Relaxed point defects in Sc6B9Al4 (P3m1)

Each is one defect in a periodic cell, named by the atoms that it adds and removes. Nearby atoms may have rearranged, and its site needn't be the most stable one. Unless it was free, the lattice is the bulk crystal's, which may come from another functional.

One Al vacancy (Al47B108Sc72), relaxed in r2SCAN:
227
Lattice="-8.2637 -4.771 0 8.2637 -4.771 0 0 0 35.5093" pbc="T T T"
Sc 0 -6.361 0
Sc -2.755 -4.771 0
Sc 2.755 -4.771 0
Sc -5.509 -3.181 0
Sc 0 -3.181 0
Sc 5.509 -3.181 0
Sc -2.755 -1.59 -0.001
Sc 2.755 -1.59 -0.001
Sc 0 0 0
B -0.918 -7.952 1.758
B 0.918 -7.952 1.758
B -3.673 -6.361 1.759
B -1.836 -6.361 1.758
B 1.836 -6.361 1.758
B 3.673 -6.361 1.759
B -6.427 -4.771 1.759
B -4.591 -4.771 1.757
B -0.918 -4.771 1.758
B 0.918 -4.771 1.758
B 4.591 -4.771 1.757
B 6.427 -4.771 1.759
B -3.673 -3.181 1.757
B -1.836 -3.181 1.759
B 1.836 -3.181 1.759
B 3.673 -3.181 1.757
B -0.918 -1.59 1.757
B 0.918 -1.59 1.757
Sc 0 -6.361 3.521
Sc -2.755 -4.771 3.522
Sc 2.755 -4.771 3.522
Sc -5.509 -3.181 3.522
Sc 0 -3.181 3.522
Sc 5.509 -3.181 3.522
Sc -2.755 -1.59 3.522
Sc 2.755 -1.59 3.522
Sc 0 0 3.522
B -0.918 -7.952 5.277
B 0.918 -7.952 5.277
B -3.673 -6.361 5.277
B -1.837 -6.361 5.277
B 1.837 -6.361 5.277
B 3.673 -6.361 5.277
B -6.427 -4.771 5.277
B -4.591 -4.771 5.277
B -0.918 -4.771 5.277
B 0.918 -4.771 5.277
B 4.591 -4.771 5.277
B 6.427 -4.771 5.277
B -3.673 -3.181 5.277
B -1.836 -3.181 5.277
B 1.836 -3.181 5.277
B 3.673 -3.181 5.277
B -0.918 -1.59 5.277
B 0.918 -1.59 5.277
Sc 0 -6.361 7.03
Sc -2.754 -4.771 7.033
Sc 2.754 -4.771 7.033
Sc -5.509 -3.181 7.03
Sc 0 -3.181 7.03
Sc 5.509 -3.181 7.03
Sc -2.755 -1.59 7.035
Sc 2.755 -1.59 7.035
Sc 0 0 7.033
B -0.908 -7.939 8.814
B 0.908 -7.939 8.814
B -3.684 -6.359 8.811
B -1.82 -6.359 8.814
B 1.82 -6.359 8.814
B 3.684 -6.359 8.811
B -6.423 -4.782 8.811
B -4.595 -4.78 8.811
B -0.912 -4.786 8.814
B 0.912 -4.786 8.814
B 4.595 -4.78 8.811
B 6.423 -4.782 8.811
B -3.667 -3.173 8.811
B -1.844 -3.172 8.811
B 1.844 -3.172 8.811
B 3.667 -3.173 8.811
B -0.928 -1.589 8.811
B 0.928 -1.589 8.811
Sc -2.746 -7.947 10.441
Sc 2.746 -7.947 10.441
Sc 0 -3.191 10.441
Sc 0 -9.534 10.465
Sc -2.748 -4.775 10.465
Sc 2.748 -4.775 10.465
Sc -2.755 -1.59 10.61
Sc 2.755 -1.59 10.61
Sc 0 -6.361 10.661
Al -1.37 -8.743 12.924
Al 1.37 -8.743 12.924
Al -2.748 -6.357 12.924
Al 2.748 -6.357 12.924
Al -4.124 -3.98 12.922
Al -1.378 -3.984 12.924
Al 1.378 -3.984 12.924
Al 4.124 -3.98 12.922
Al 0 -1.581 12.922
Al -2.755 -1.59 13.414
Al 2.755 -1.59 13.414
Al 0 -7.928 15.295
Al -1.357 -5.578 15.295
Al 1.357 -5.578 15.295
Al -4.102 -5.561 15.478
Al 4.102 -5.561 15.478
Al -6.906 -5.543 15.478
Al 6.906 -5.543 15.478
Sc -5.5 -3.186 15.467
Al -2.744 -3.209 15.478
Sc 0 -3.17 15.467
Al 2.744 -3.209 15.478
Sc 5.5 -3.186 15.467
Al -1.375 -7.155 17.819
Al 1.375 -7.155 17.819
Al 0 -4.774 17.819
Sc 0 -9.535 17.861
Al -5.508 -4.767 17.863
Sc -2.749 -4.774 17.861
Sc 2.749 -4.774 17.861
Al 5.508 -4.767 17.863
Al -4.134 -2.389 17.863
Al -1.373 -2.386 17.863
Al 1.373 -2.386 17.863
Al 4.134 -2.389 17.863
Sc 0 -6.361 20.15
Sc -2.755 -1.59 20.179
Sc 2.755 -1.59 20.179
Al -1.39 -8.738 20.341
Al 1.39 -8.738 20.341
Al -2.753 -6.377 20.341
Al 2.753 -6.377 20.341
Al -1.363 -3.969 20.341
Al 1.363 -3.969 20.341
Al -4.143 -3.97 20.351
Al 4.143 -3.97 20.351
Al 0 -1.603 20.351
Al 0 -7.946 22.652
Al -6.882 -5.564 22.658
Al -4.132 -5.571 22.658
Al -1.372 -5.569 22.652
Al 1.372 -5.569 22.652
Al 4.132 -5.571 22.658
Al 6.882 -5.564 22.658
Al -2.75 -3.178 22.658
Al 2.75 -3.178 22.658
Sc -5.508 -3.181 24.849
Sc 0 -3.18 24.849
Sc 5.508 -3.181 24.849
Sc 0 -6.361 25.077
Sc -2.754 -4.771 25.061
Sc 2.754 -4.771 25.061
Sc -2.755 -1.59 25.076
Sc 2.755 -1.59 25.076
Sc 0 0 25.061
B -0.935 -7.953 26.698
B 0.935 -7.953 26.698
B -3.664 -6.375 26.699
B -1.845 -6.375 26.698
B 1.845 -6.375 26.698
B 3.664 -6.375 26.699
B -6.42 -4.757 26.699
B -4.598 -4.757 26.7
B -0.911 -4.756 26.698
B 0.911 -4.756 26.698
B 4.598 -4.757 26.7
B 6.42 -4.757 26.699
B -3.689 -3.181 26.7
B -1.82 -3.181 26.699
B 1.82 -3.181 26.699
B 3.689 -3.181 26.7
B -0.91 -1.604 26.7
B 0.91 -1.604 26.7
Sc 0 -6.361 28.479
Sc -2.755 -4.771 28.479
Sc 2.755 -4.771 28.479
Sc -5.509 -3.181 28.481
Sc 0 -3.181 28.481
Sc 5.509 -3.181 28.481
Sc -2.755 -1.59 28.48
Sc 2.755 -1.59 28.48
Sc 0 0 28.479
B -0.918 -7.952 30.232
B 0.918 -7.952 30.232
B -3.673 -6.362 30.232
B -1.836 -6.361 30.232
B 1.836 -6.361 30.232
B 3.673 -6.362 30.232
B -6.427 -4.771 30.232
B -4.591 -4.771 30.233
B -0.918 -4.771 30.232
B 0.918 -4.771 30.232
B 4.591 -4.771 30.233
B 6.427 -4.771 30.232
B -3.673 -3.181 30.233
B -1.836 -3.181 30.232
B 1.836 -3.181 30.232
B 3.673 -3.181 30.233
B -0.918 -1.591 30.233
B 0.918 -1.591 30.233
Sc 0 -6.361 31.989
Sc -2.754 -4.771 31.989
Sc 2.754 -4.771 31.989
Sc -5.509 -3.181 31.989
Sc 0 -3.181 31.989
Sc 5.509 -3.181 31.989
Sc -2.755 -1.59 31.989
Sc 2.755 -1.59 31.989
Sc 0 0 31.989
B -0.918 -7.952 33.751
B 0.918 -7.952 33.751
B -3.673 -6.361 33.751
B -1.836 -6.362 33.751
B 1.836 -6.362 33.751
B 3.673 -6.361 33.751
B -6.427 -4.771 33.751
B -4.591 -4.771 33.751
B -0.918 -4.771 33.751
B 0.918 -4.771 33.751
B 4.591 -4.771 33.751
B 6.427 -4.771 33.751
B -3.673 -3.181 33.751
B -1.836 -3.181 33.751
B 1.836 -3.181 33.751
B 3.673 -3.181 33.751
B -0.918 -1.59 33.751
B 0.918 -1.59 33.751
